Relaxed crystal structures

Li3Y5Te8 (R-3m), relaxed in r2SCAN+rVV10:
{"group": "R-3m", "cell": {"a": 8.612, "c": 21.165}, "sites": [["Li", "9d", 0.5, 0, 0.5], ["Y", "3a", 0, 0, 0], ["Y", "3b", 0, 0, 0.5], ["Y", "9e", 0.5, 0, 0], ["Te", "6c", 0, 0, 0.2477], ["Te", "18h", 0.1642, 0.8358, 0.0858]]}

YThN2 (R-3m), relaxed in r2SCAN+rVV10:
{"group": "R-3m", "cell": {"a": 3.56, "c": 17.392}, "sites": [["Th", "3a", 0, 0, 0], ["Y", "3b", 0, 0, 0.5], ["N", "6c", 0, 0, 0.2482]]}

RbY3S4 (R-3m), relaxed in r2SCAN+rVV10:
{"group": "R-3m", "cell": {"a": 3.965, "c": 41.806}, "sites": [["Rb", "3a", 0, 0, 0], ["Y", "3b", 0, 0, 0.5], ["Y", "6c", 0, 0, 0.242], ["S", "6c", 0, 0, 0.129], ["S", "6c", 0, 0, 0.3892]]}

CsY3S4 (R-3m), relaxed in r2SCAN+rVV10:
{"group": "R-3m", "cell": {"a": 3.974, "c": 43.003}, "sites": [["Cs", "3a", 0, 0, 0], ["Y", "3b", 0, 0, 0.5], ["Y", "6c", 0, 0, 0.2398], ["S", "6c", 0, 0, 0.1301], ["S", "6c", 0, 0, 0.3926]]}

RbY2ZrO2N2 (R-3m), relaxed in r2SCAN+rVV10:
{"group": "R-3m", "cell": {"a": 3.376, "c": 35.99}, "sites": [["Rb", "3a", 0, 0, 0], ["Zr", "3b", 0, 0, 0.5], ["Y", "6c", 0, 0, 0.2426], ["N", "6c", 0, 0, 0.1311], ["O", "6c", 0, 0, 0.3915]]}

RbY2ThO2N2 (R-3m), relaxed in r2SCAN+rVV10:
{"group": "R-3m", "cell": {"a": 3.509, "c": 36.969}, "sites": [["Rb", "3a", 0, 0, 0], ["Th", "3b", 0, 0, 0.5], ["Y", "6c", 0, 0, 0.2468], ["N", "6c", 0, 0, 0.125], ["O", "6c", 0, 0, 0.3896]]}

CsY3Te4 (R-3m), relaxed in r2SCAN+rVV10:
{"group": "R-3m", "cell": {"a": 4.415, "c": 47.71}, "sites": [["Cs", "3a", 0, 0, 0], ["Y", "3b", 0, 0, 0.5], ["Y", "6c", 0, 0, 0.2401], ["Te", "6c", 0, 0, 0.1302], ["Te", "6c", 0, 0, 0.3908]]}

CsY3Te4 (R-3m), relaxed in PBEsol:
{"group": "R-3m", "cell": {"a": 4.374, "c": 47.201}, "sites": [["Cs", "3a", 0, 0, 0], ["Y", "3b", 0, 0, 0.5], ["Y", "6c", 0, 0, 0.2399], ["Te", "6c", 0, 0, 0.1302], ["Te", "6c", 0, 0, 0.3908]]}

CsLa2YTe4 (R-3m), relaxed in r2SCAN+rVV10:
{"group": "R-3m", "cell": {"a": 4.583, "c": 48.195}, "sites": [["Cs", "3a", 0, 0, 0], ["Y", "3b", 0, 0, 0.5], ["La", "6c", 0, 0, 0.2397], ["Te", "6c", 0, 0, 0.1326], ["Te", "6c", 0, 0, 0.3893]]}

CsLa2Y2Te5 (R-3m), relaxed in r2SCAN+rVV10:
{"group": "R-3m", "cell": {"a": 4.473, "c": 60.043}, "sites": [["Cs", "3a", 0, 0, 0], ["Y", "6c", 0, 0, 0.4068], ["La", "6c", 0, 0, 0.1983], ["Te", "3b", 0, 0, 0.5], ["Te", "6c", 0, 0, 0.1022], ["Te", "6c", 0, 0, 0.2879]]}

CsLa2Y2Te5 (R-3m), relaxed in r2SCAN+rVV10:
{"group": "R-3m", "cell": {"a": 4.449, "c": 61.15}, "sites": [["Cs", "3a", 0, 0, 0], ["Y", "6c", 0, 0, 0.2613], ["La", "6c", 0, 0, 0.1977], ["Te", "3b", 0, 0, 0.5], ["Te", "6c", 0, 0, 0.1018], ["Te", "6c", 0, 0, 0.3781]]}

CsLa2Y2Te5 (P63/mmc), relaxed in r2SCAN+rVV10:
{"group": "P6_3/mmc", "cell": {"a": 4.471, "c": 40.038}, "sites": [["Cs", "2d", "1/3", "2/3", 0.75], ["Y", "4e", 0, 0, 0.1399], ["La", "4f", "1/3", "2/3", 0.0475], ["Te", "2a", 0, 0, 0], ["Te", "4f", "1/3", "2/3", 0.5968], ["Te", "4f", "1/3", "2/3", 0.182]]}

CsY3Te4 (R-3m), relaxed in r2SCAN+rVV10:
{"group": "R-3m", "cell": {"a": 4.42, "c": 48.244}, "sites": [["Cs", "3a", 0, 0, 0], ["Y", "3b", 0, 0, 0.5], ["Y", "6c", 0, 0, 0.4247], ["Te", "6c", 0, 0, 0.1296], ["Te", "6c", 0, 0, 0.2765]]}

CsY3Te4 (R3m), relaxed in r2SCAN+rVV10:
{"group": "R3m", "cell": {"a": 4.398, "c": 48.239}, "sites": [["Cs", "3a", 0, 0, 0], ["Y", "3a", 0, 0, 0.4251], ["Y", "3a", 0, 0, 0.5016], ["Y", "3a", 0, 0, 0.2413], ["Te", "3a", 0, 0, 0.7236], ["Te", "3a", 0, 0, 0.1305], ["Te", "3a", 0, 0, 0.8711], ["Te", "3a", 0, 0, 0.61]]}
